Relaxed surfaces of RuAl (Pm-3m)

Miller indices refer to the conventional cell with roughly a = 3.0 Å. A slab's termination, or an adsorbate's site, needn't be the most stable one. Unless it was free, the lattice is the bulk crystal's, which may come from another functional.

A (211) slab (13 Al and 13 Ru atoms), relaxed in r2SCAN:
26
Lattice="4.2176 0 0 0 5.1655 0 0 0 29.0303" pbc="T T F"
Al 0 2.501 7.325
Ru 0 5.113 7.306
Ru 2.109 3.538 8.342
Al 2.109 0.936 8.448
Ru 0 1.731 9.674
Al 0 4.311 9.678
Al 2.109 2.609 10.823
Ru 2.109 0.013 10.871
Al 0 0.858 12.089
Ru 0 3.438 12.078
Ru 2.109 1.715 13.284
Al 2.109 4.297 13.305
Ru 0 0 14.515
Al 0 2.583 14.515
Al 2.109 0.869 15.725
Ru 2.109 3.451 15.746
Al 0 4.307 16.941
Ru 0 1.728 16.953
Al 2.109 2.556 18.207
Ru 2.109 5.153 18.16
Al 0 0.855 19.352
Ru 0 3.435 19.356
Al 2.109 4.229 20.582
Ru 2.109 1.627 20.688
Ru 0 0.052 21.724
Al 0 2.665 21.705

A (320) slab (30 Al and 30 Ru atoms), relaxed in r2SCAN:
60
Lattice="2.9823 0 0 0 21.5058 0 0 0 26.8272" pbc="T T F"
Al 1.491 21.387 7.312
Ru 0 1.823 7.637
Ru 0 12.226 7.85
Al 1.491 3.837 8.099
Al 1.491 14.354 8.126
Ru 0 16.446 8.423
Ru 0 5.872 8.487
Al 1.491 18.555 8.816
Al 1.491 7.93 8.933
Ru 0 20.634 9.14
Ru 0 10.036 9.243
Al 1.491 1.267 9.678
Al 1.491 12.036 9.867
Ru 0 3.343 10.139
Ru 0 14.061 10.164
Al 1.491 5.41 10.537
Al 1.491 16.14 10.493
Ru 0 18.201 10.866
Ru 0 7.474 10.965
Al 1.491 20.268 11.262
Al 1.491 9.517 11.37
Ru 0 0.832 11.72
Ru 0 11.562 11.843
Al 1.491 2.9 12.174
Al 1.491 13.648 12.22
Ru 0 4.974 12.598
Ru 0 15.725 12.561
Al 1.491 17.802 12.919
Al 1.491 7.035 13.034
Ru 0 19.86 13.362
Ru 0 9.09 13.465
Al 1.491 0.409 13.794
Al 1.491 11.148 13.908
Ru 0 2.47 14.229
Ru 0 13.225 14.266
Al 1.491 15.302 14.607
Al 1.491 4.545 14.654
Ru 0 17.388 14.984
Ru 0 6.612 15.107
Al 1.491 19.433 15.457
Al 1.491 8.682 15.565
Ru 0 21.476 15.862
Ru 0 10.749 15.961
Al 1.491 2.034 16.29
Al 1.491 12.81 16.334
Ru 0 4.101 16.688
Ru 0 14.889 16.663
Al 1.491 16.914 16.96
Al 1.491 6.177 17.149
Ru 0 18.914 17.585
Ru 0 8.316 17.687
Al 1.491 21.02 17.894
Al 1.491 10.395 18.012
Ru 0 1.572 18.34
Ru 0 12.504 18.404
Al 1.491 3.607 18.728
Al 1.491 14.596 18.702
Ru 0 16.724 18.977
Ru 0 5.621 19.19
Al 1.491 7.563 19.515

A (320) slab (15 Al and 15 Ru atoms), relaxed in r2SCAN with the first 12 atoms held:
30
Lattice="2.9823 0 0 0 10.7529 0 0 0 26.4136" pbc="T T F"
Ru 0 7.444 10.932
Al 1.491 9.512 11.346
Ru 0 0.827 11.759
Al 1.491 2.895 12.173
Ru 0 4.963 12.586
Al 1.491 7.031 13
Ru 0 9.099 13.414
Al 1.491 0.414 13.827
Ru 0 2.481 14.241
Al 1.491 4.549 14.654
Ru 0 6.617 15.068
Al 1.491 8.685 15.481
Al 1.491 10.578 7.359
Ru 0 1.765 7.653
Al 1.491 3.771 8.087
Ru 0 5.789 8.461
Al 1.491 7.834 8.89
Ru 0 9.881 9.212
Al 1.491 1.252 9.711
Ru 0 3.317 10.139
Al 1.491 5.386 10.521
Ru 0 10.733 15.902
Al 1.491 2.037 16.306
Ru 0 4.1 16.691
Al 1.491 6.139 17.033
Ru 0 8.16 17.626
Al 1.491 10.296 17.927
Ru 0 1.661 18.369
Al 1.491 3.77 18.717
Ru 0 5.909 19.024

A (311) slab (30 Al and 30 Ru atoms), relaxed in r2SCAN:
60
Lattice="7.3051 0 0 -2.435 8.0761 0 0 0 27.908" pbc="T T F"
Ru 4.586 7.996 7.434
Al 2.27 0.692 7.717
Al 1.402 4.828 7.837
Ru 4.873 1.265 8.181
Ru 3.72 5.691 8.173
Al 0.057 2.186 8.63
Al -1.123 6.303 8.644
Ru 2.537 2.912 8.863
Ru 1.321 7.062 8.926
Al 4.877 3.67 9.387
Al 3.691 7.718 9.685
Ru 0 4.406 9.824
Ru 1.24 0.375 9.955
Al 3.659 1.123 10.418
Al 2.451 5.133 10.379
Ru 6.098 1.878 10.805
Ru 4.896 5.845 10.814
Al 1.252 2.599 11.209
Al 0.021 6.595 11.228
Ru 3.667 3.317 11.688
Ru 2.404 7.33 11.759
Al -1.208 4.044 12.164
Al 4.85 8.065 12.185
Ru 2.422 0.727 12.602
Ru 1.221 4.776 12.594
Al 4.876 1.478 13.052
Al 3.663 5.507 13.068
Ru 0.015 2.202 13.481
Ru -1.21 6.245 13.497
Al 2.449 2.945 13.918
Al 1.203 6.966 13.99
Ru 4.862 3.666 14.411
Ru 3.638 7.709 14.427
Al -0.011 4.404 14.84
Al 1.211 0.357 14.856
Ru 3.665 1.109 15.306
Ru 2.432 5.136 15.314
Al 6.108 1.846 15.723
Al 4.86 5.868 15.744
Ru 1.249 2.581 16.149
Ru -0.015 6.595 16.22
Al 3.631 3.317 16.68
Al 2.401 7.313 16.7
Ru 6.062 4.066 17.094
Ru 4.86 8.033 17.103
Al 2.429 0.712 17.49
Al 1.201 4.779 17.529
Ru 4.848 1.461 17.953
Ru 3.652 5.505 18.084
Al -0.038 2.193 18.223
Al -1.225 6.242 18.521
Ru 2.332 2.849 18.982
Ru 1.115 7 19.045
Al 4.775 3.608 19.264
Al 3.595 7.725 19.278
Ru 1.214 0.571 19.727
Ru -0.067 4.221 19.735
Al 2.251 5.084 20.071
Al 3.818 1.144 20.191
Ru 6.372 1.916 20.474
